Relaxed structures from a DFT study of the reaction Sc* + Al(CH3)3(g) → [1 Al in Sc's place]* + Sc(CH3)3(g) at a top Sc atom (originally bonded to 5 O) on bare bixbyite Sc2O3(111)

They can include metastable forms and reference structures, such as a clean host or a free molecule. Learned potentials proposed many of the starting structures, and made any amorphous part.

A molecule (3 C, 9 H and 1 Sc atoms), relaxed in r2SCAN+rVV10:
13
pbc="F F F"
Sc -0.146 -0.36 0.477
C -1.856 -0.513 -0.868
H -1.699 0.207 -1.683
H -1.969 -1.496 -1.34
H -2.818 -0.253 -0.41
C 0.125 1.632 1.324
H 0.801 1.668 2.187
H 0.58 2.267 0.552
H -0.813 2.119 1.618
C 1.688 -1.218 -0.332
H 2.514 -1.276 0.388
H 1.561 -2.215 -0.771
H 2.033 -0.562 -1.143
